Relaxed structures from a DFT study of Rh(hfac)(CO)2 adsorbed on Rh(111)

They can include metastable forms and reference structures, such as a clean host or a free molecule. Learned potentials proposed many of the starting structures, and made any amorphous part.

A slab (C7F6HO4Rh101), relaxed in rev-vdW-DF2 with the first 50 atoms held:
119
Lattice="13.4753 0 0 -6.7377 11.67 0 0 0 25" pbc="T T F"
Rh 0 1.556 6
Rh 2.695 1.556 6
Rh 5.39 1.556 6
Rh 8.085 1.556 6
Rh 10.78 1.556 6
Rh -1.347 3.89 6
Rh 1.348 3.89 6
Rh 4.043 3.89 6
Rh 6.738 3.89 6
Rh 9.433 3.89 6
Rh -2.695 6.224 6
Rh 0 6.224 6
Rh 2.695 6.224 6
Rh 5.39 6.224 6
Rh 8.085 6.224 6
Rh -4.043 8.558 6
Rh -1.347 8.558 6
Rh 1.348 8.558 6
Rh 4.043 8.558 6
Rh 6.738 8.558 6
Rh -5.39 10.892 6
Rh -2.695 10.892 6
Rh 0 10.892 6
Rh 2.695 10.892 6
Rh 5.39 10.892 6
Rh 1.348 0.778 8.2
Rh 4.043 0.778 8.2
Rh 6.738 0.778 8.2
Rh 9.433 0.778 8.2
Rh 12.128 0.778 8.2
Rh 0 3.112 8.2
Rh 2.695 3.112 8.2
Rh 5.39 3.112 8.2
Rh 8.085 3.112 8.2
Rh 10.78 3.112 8.2
Rh -1.347 5.446 8.2
Rh 1.348 5.446 8.2
Rh 4.043 5.446 8.2
Rh 6.738 5.446 8.2
Rh 9.433 5.446 8.2
Rh -2.695 7.78 8.2
Rh 0 7.78 8.2
Rh 2.695 7.78 8.2
Rh 5.39 7.78 8.2
Rh 8.085 7.78 8.2
Rh -4.043 10.114 8.2
Rh -1.347 10.114 8.2
Rh 1.348 10.114 8.2
Rh 4.043 10.114 8.2
Rh 6.738 10.114 8.2
Rh 5.386 0.003 10.331
Rh 0 9.328 10.325
Rh 8.088 0.001 10.36
Rh 1.355 2.326 10.36
Rh 4.068 2.313 10.402
Rh 6.748 2.321 10.391
Rh 9.416 2.322 10.371
Rh 12.117 2.328 10.357
Rh -0.003 4.674 10.359
Rh 2.697 4.664 10.356
Rh 5.391 4.66 10.362
Rh 8.082 4.66 10.359
Rh 10.776 4.667 10.362
Rh -4.04 7.003 10.358
Rh -1.352 7.028 10.401
Rh 1.344 7.019 10.383
Rh 4.037 7.004 10.362
Rh 6.736 7 10.356
Rh -5.387 9.337 10.36
Rh -2.695 9.334 10.369
Rh 5.384 9.336 10.36
Rh 2.689 9.351 10.384
Rh -4.025 11.654 10.396
Rh 4.03 11.668 10.36
Rh 6.734 11.666 10.362
Rh -0.017 10.872 12.362
Rh -0.01 1.557 12.526
Rh 2.665 1.574 12.535
Rh 10.797 1.569 12.512
Rh -1.348 3.881 12.527
Rh 1.342 3.885 12.526
Rh 4.033 3.894 12.53
Rh 6.731 3.914 12.525
Rh 9.43 3.888 12.531
Rh -2.716 6.196 12.536
Rh 0.001 6.187 12.534
Rh 2.696 6.208 12.529
Rh 5.384 6.222 12.526
Rh 8.077 6.218 12.526
Rh -4.081 8.53 12.524
Rh 4.047 8.544 12.527
Rh 6.727 8.552 12.524
Rh -5.431 10.886 12.532
Rh 5.376 10.888 12.526
Rh 5.383 1.55 12.616
Rh 1.344 8.54 12.572
Rh 2.672 10.865 12.645
Rh 8.084 1.552 12.714
Rh -1.353 8.504 12.717
Rh -2.762 10.906 12.691
Rh -0.975 10.413 14.615
C 8.622 0.576 14.686
O 6.141 0.87 14.727
C -1.387 8.426 14.689
C 2.059 10.784 14.731
C -2.934 10.889 14.665
C 7.4 1.352 14.752
O 1.055 9.902 14.855
H 9.501 1.115 15.05
F 6.535 3.527 15.31
F 3.569 9.055 15.44
O -3.708 11.057 15.534
F 4.347 11.102 15.474
C 7.476 2.605 15.64
F 8.683 3.22 15.59
O -1.544 7.689 15.591
C 3.227 10.348 15.641
F 7.254 2.255 16.927
F 2.861 10.47 16.939

A slab (C7F6HO4Rh101), relaxed in rev-vdW-DF2 with the first 50 atoms held:
119
Lattice="13.4753 0 0 -6.7377 11.67 0 0 0 25" pbc="T T F"
Rh 0 1.556 6
Rh 2.695 1.556 6
Rh 5.39 1.556 6
Rh 8.085 1.556 6
Rh 10.78 1.556 6
Rh -1.347 3.89 6
Rh 1.348 3.89 6
Rh 4.043 3.89 6
Rh 6.738 3.89 6
Rh 9.433 3.89 6
Rh -2.695 6.224 6
Rh 0 6.224 6
Rh 2.695 6.224 6
Rh 5.39 6.224 6
Rh 8.085 6.224 6
Rh -4.043 8.558 6
Rh -1.347 8.558 6
Rh 1.348 8.558 6
Rh 4.043 8.558 6
Rh 6.738 8.558 6
Rh -5.39 10.892 6
Rh -2.695 10.892 6
Rh 0 10.892 6
Rh 2.695 10.892 6
Rh 5.39 10.892 6
Rh 1.348 0.778 8.2
Rh 4.043 0.778 8.2
Rh 6.738 0.778 8.2
Rh 9.433 0.778 8.2
Rh 12.128 0.778 8.2
Rh 0 3.112 8.2
Rh 2.695 3.112 8.2
Rh 5.39 3.112 8.2
Rh 8.085 3.112 8.2
Rh 10.78 3.112 8.2
Rh -1.347 5.446 8.2
Rh 1.348 5.446 8.2
Rh 4.043 5.446 8.2
Rh 6.738 5.446 8.2
Rh 9.433 5.446 8.2
Rh -2.695 7.78 8.2
Rh 0 7.78 8.2
Rh 2.695 7.78 8.2
Rh 5.39 7.78 8.2
Rh 8.085 7.78 8.2
Rh -4.043 10.114 8.2
Rh -1.347 10.114 8.2
Rh 1.348 10.114 8.2
Rh 4.043 10.114 8.2
Rh 6.738 10.114 8.2
Rh 4.043 2.328 10.327
Rh 2.688 4.671 10.328
Rh 0.002 0.002 10.359
Rh 2.69 0.022 10.396
Rh 5.386 0.029 10.4
Rh 8.079 0.004 10.362
Rh -1.345 2.336 10.359
Rh 1.347 2.333 10.369
Rh 9.425 2.334 10.361
Rh 6.73 2.35 10.392
Rh 0.021 4.651 10.402
Rh 5.394 4.668 10.359
Rh 8.068 4.66 10.372
Rh 10.777 4.664 10.362
Rh -1.342 6.995 10.36
Rh 1.367 6.985 10.394
Rh 4.052 6.992 10.383
Rh 6.729 6.992 10.357
Rh 9.424 6.994 10.357
Rh -2.696 9.346 10.358
Rh -0.001 9.337 10.356
Rh 2.694 9.329 10.362
Rh 5.388 9.329 10.358
Rh 8.082 9.334 10.361
Rh 4.041 11.668 10.356
Rh 4.019 3.875 12.359
Rh -0.042 1.531 12.524
Rh 8.096 1.538 12.525
Rh 10.772 1.549 12.524
Rh -1.383 3.882 12.535
Rh 9.427 3.888 12.529
Rh -2.701 6.226 12.527
Rh -0.029 6.242 12.537
Rh 8.104 6.237 12.513
Rh -4.045 8.548 12.527
Rh 6.731 8.548 12.527
Rh -1.353 8.553 12.526
Rh 1.338 8.565 12.532
Rh 4.035 8.573 12.526
Rh -5.415 10.854 12.533
Rh -2.695 10.853 12.534
Rh -0.001 10.877 12.529
Rh 2.69 10.887 12.526
Rh 5.38 10.883 12.525
Rh 5.379 1.554 12.612
Rh 2.687 6.224 12.595
Rh 5.362 6.226 12.633
Rh 2.673 1.482 12.688
Rh 1.297 3.909 12.712
Rh 6.729 3.895 12.718
Rh 3.117 3.289 14.611
C 2.56 1.355 14.665
O 5.147 2.562 14.735
C 1.191 3.916 14.684
C 6.127 4.859 14.685
C 4.956 5.753 14.694
C 6.19 3.413 14.757
O 3.674 5.335 14.769
H 7.029 5.351 15.059
F 7.651 1.583 15.307
F 4.202 7.917 15.42
O 2.319 0.599 15.533
F 6.361 7.558 15.501
C 7.316 2.856 15.643
F 8.448 3.601 15.597
O 0.467 4.143 15.581
C 5.143 6.967 15.628
F 6.901 2.83 16.93
F 5.031 6.569 16.919

A slab (C7F6HO4Rh101), relaxed in rev-vdW-DF2 with the first 50 atoms held:
119
Lattice="13.4753 0 0 -6.7377 11.67 0 0 0 25" pbc="T T F"
Rh 0 1.556 6
Rh 2.695 1.556 6
Rh 5.39 1.556 6
Rh 8.085 1.556 6
Rh 10.78 1.556 6
Rh -1.347 3.89 6
Rh 1.348 3.89 6
Rh 4.043 3.89 6
Rh 6.738 3.89 6
Rh 9.433 3.89 6
Rh -2.695 6.224 6
Rh 0 6.224 6
Rh 2.695 6.224 6
Rh 5.39 6.224 6
Rh 8.085 6.224 6
Rh -4.043 8.558 6
Rh -1.347 8.558 6
Rh 1.348 8.558 6
Rh 4.043 8.558 6
Rh 6.738 8.558 6
Rh -5.39 10.892 6
Rh -2.695 10.892 6
Rh 0 10.892 6
Rh 2.695 10.892 6
Rh 5.39 10.892 6
Rh 1.348 0.778 8.2
Rh 4.043 0.778 8.2
Rh 6.738 0.778 8.2
Rh 9.433 0.778 8.2
Rh 12.128 0.778 8.2
Rh 0 3.112 8.2
Rh 2.695 3.112 8.2
Rh 5.39 3.112 8.2
Rh 8.085 3.112 8.2
Rh 10.78 3.112 8.2
Rh -1.347 5.446 8.2
Rh 1.348 5.446 8.2
Rh 4.043 5.446 8.2
Rh 6.738 5.446 8.2
Rh 9.433 5.446 8.2
Rh -2.695 7.78 8.2
Rh 0 7.78 8.2
Rh 2.695 7.78 8.2
Rh 5.39 7.78 8.2
Rh 8.085 7.78 8.2
Rh -4.043 10.114 8.2
Rh -1.347 10.114 8.2
Rh 1.348 10.114 8.2
Rh 4.043 10.114 8.2
Rh 6.738 10.114 8.2
Rh 9.435 2.328 10.32
Rh -2.693 4.671 10.346
Rh 8.078 4.671 10.343
Rh 5.396 0 10.357
Rh 8.087 0.018 10.386
Rh 10.781 0.013 10.382
Rh 13.472 0 10.357
Rh 1.341 2.331 10.362
Rh 4.049 2.332 10.363
Rh 6.747 2.33 10.382
Rh 12.122 2.337 10.394
Rh -0.024 4.654 10.385
Rh 2.692 4.662 10.359
Rh 5.403 4.66 10.369
Rh -1.369 6.987 10.391
Rh 1.337 6.995 10.357
Rh 4.051 6.998 10.359
Rh 6.757 6.986 10.385
Rh 9.433 6.994 10.374
Rh -2.694 9.328 10.357
Rh -0.002 9.335 10.361
Rh 2.696 9.342 10.358
Rh 5.395 9.332 10.362
Rh 8.086 9.328 10.358
Rh -4.041 11.667 10.355
Rh 9.421 3.885 12.36
Rh 0.027 1.545 12.528
Rh 5.373 1.543 12.529
Rh 2.699 1.552 12.524
Rh 1.356 3.882 12.529
Rh 4.034 3.884 12.528
Rh 0.03 6.231 12.524
Rh 2.702 6.221 12.525
Rh 5.38 6.219 12.53
Rh 1.354 8.549 12.525
Rh 4.045 8.545 12.526
Rh -4.038 8.588 12.517
Rh -1.342 8.569 12.532
Rh 6.745 8.553 12.529
Rh 2.694 10.844 12.53
Rh -5.384 10.887 12.525
Rh -2.694 10.891 12.528
Rh -0.009 10.873 12.534
Rh 5.409 10.862 12.53
Rh -1.357 3.908 12.612
Rh 6.726 3.903 12.553
Rh 8.074 1.529 12.733
Rh 10.806 1.506 12.7
Rh -2.679 6.235 12.706
Rh 8.085 6.208 12.67
Rh 9.52 2.866 14.617
C 10.923 1.394 14.659
C 7.981 1.519 14.695
C 9.668 6.237 14.682
O -2.305 4.237 14.758
C -2.519 5.567 14.751
C 8.332 5.642 14.792
O 8.095 4.343 14.969
H -3.776 7.279 15.014
F -0.208 5.912 15.319
O 11.461 0.847 15.549
F 6.077 6.091 15.486
F 7.45 7.798 15.474
O 7.411 1.057 15.611
C -1.478 6.274 15.635
F -1.546 7.627 15.56
C 7.364 6.456 15.679
F -1.678 5.932 16.927
F 7.654 6.238 16.983

A slab (C7F6HO4Rh101), relaxed in rev-vdW-DF2 with the first 50 atoms held:
119
Lattice="13.4753 0 0 -6.7377 11.67 0 0 0 25" pbc="T T F"
Rh 0 1.556 6
Rh 2.695 1.556 6
Rh 5.39 1.556 6
Rh 8.085 1.556 6
Rh 10.78 1.556 6
Rh -1.347 3.89 6
Rh 1.348 3.89 6
Rh 4.043 3.89 6
Rh 6.738 3.89 6
Rh 9.433 3.89 6
Rh -2.695 6.224 6
Rh 0 6.224 6
Rh 2.695 6.224 6
Rh 5.39 6.224 6
Rh 8.085 6.224 6
Rh -4.043 8.558 6
Rh -1.347 8.558 6
Rh 1.348 8.558 6
Rh 4.043 8.558 6
Rh 6.738 8.558 6
Rh -5.39 10.892 6
Rh -2.695 10.892 6
Rh 0 10.892 6
Rh 2.695 10.892 6
Rh 5.39 10.892 6
Rh 1.348 0.778 8.2
Rh 4.043 0.778 8.2
Rh 6.738 0.778 8.2
Rh 9.433 0.778 8.2
Rh 12.128 0.778 8.2
Rh 0 3.112 8.2
Rh 2.695 3.112 8.2
Rh 5.39 3.112 8.2
Rh 8.085 3.112 8.2
Rh 10.78 3.112 8.2
Rh -1.347 5.446 8.2
Rh 1.348 5.446 8.2
Rh 4.043 5.446 8.2
Rh 6.738 5.446 8.2
Rh 9.433 5.446 8.2
Rh -2.695 7.78 8.2
Rh 0 7.78 8.2
Rh 2.695 7.78 8.2
Rh 5.39 7.78 8.2
Rh 8.085 7.78 8.2
Rh -4.043 10.114 8.2
Rh -1.347 10.114 8.2
Rh 1.348 10.114 8.2
Rh 4.043 10.114 8.2
Rh 6.738 10.114 8.2
Rh 0.001 4.663 10.326
Rh -1.355 7.005 10.328
Rh -0.001 0.01 10.358
Rh 2.695 0.001 10.356
Rh 4.036 2.338 10.361
Rh 6.736 2.333 10.356
Rh 9.435 2.336 10.359
Rh -1.352 2.357 10.396
Rh 1.343 2.363 10.4
Rh -2.696 4.667 10.37
Rh 2.687 4.684 10.392
Rh 5.382 4.668 10.361
Rh 8.088 4.67 10.359
Rh -4.022 6.985 10.402
Rh 1.351 7.002 10.359
Rh 4.025 6.994 10.373
Rh 6.735 6.998 10.362
Rh -5.384 9.329 10.36
Rh -2.675 9.319 10.395
Rh 0.009 9.326 10.382
Rh 2.686 9.326 10.357
Rh 5.381 9.329 10.357
Rh -1.349 11.663 10.362
Rh 1.346 11.663 10.358
Rh 4.039 11.669 10.36
Rh -0.024 6.209 12.359
Rh 0 1.517 12.535
Rh 2.694 1.542 12.529
Rh 8.075 1.547 12.525
Rh 10.755 1.518 12.533
Rh 5.385 1.552 12.526
Rh 4.053 3.872 12.524
Rh 6.729 3.883 12.524
Rh 9.39 3.866 12.524
Rh 5.384 6.222 12.529
Rh 8.05 6.216 12.535
Rh -4.072 8.575 12.537
Rh 4.061 8.571 12.512
Rh 6.731 8.56 12.527
Rh -5.396 10.887 12.526
Rh -2.704 10.899 12.532
Rh -0.008 10.908 12.526
Rh 2.688 10.882 12.527
Rh 5.387 10.882 12.526
Rh 1.336 3.889 12.612
Rh -1.355 8.558 12.597
Rh 1.32 8.56 12.631
Rh -1.371 3.815 12.688
Rh -2.745 6.242 12.711
Rh 2.686 6.231 12.718
Rh -0.927 5.622 14.611
C -1.485 3.688 14.665
O 1.105 4.893 14.731
C -2.851 6.251 14.684
C 2.085 7.19 14.686
C 0.915 8.087 14.691
C 2.147 5.745 14.755
O -0.368 7.67 14.762
H 2.987 7.682 15.06
F 3.605 3.912 15.31
F 0.164 10.253 15.412
O 11.746 2.933 15.532
F 2.321 9.889 15.496
C 3.273 5.186 15.643
F 4.406 5.928 15.596
O -3.575 6.48 15.581
C 1.102 9.301 15.624
F 2.858 5.163 16.93
F 0.988 8.906 16.915
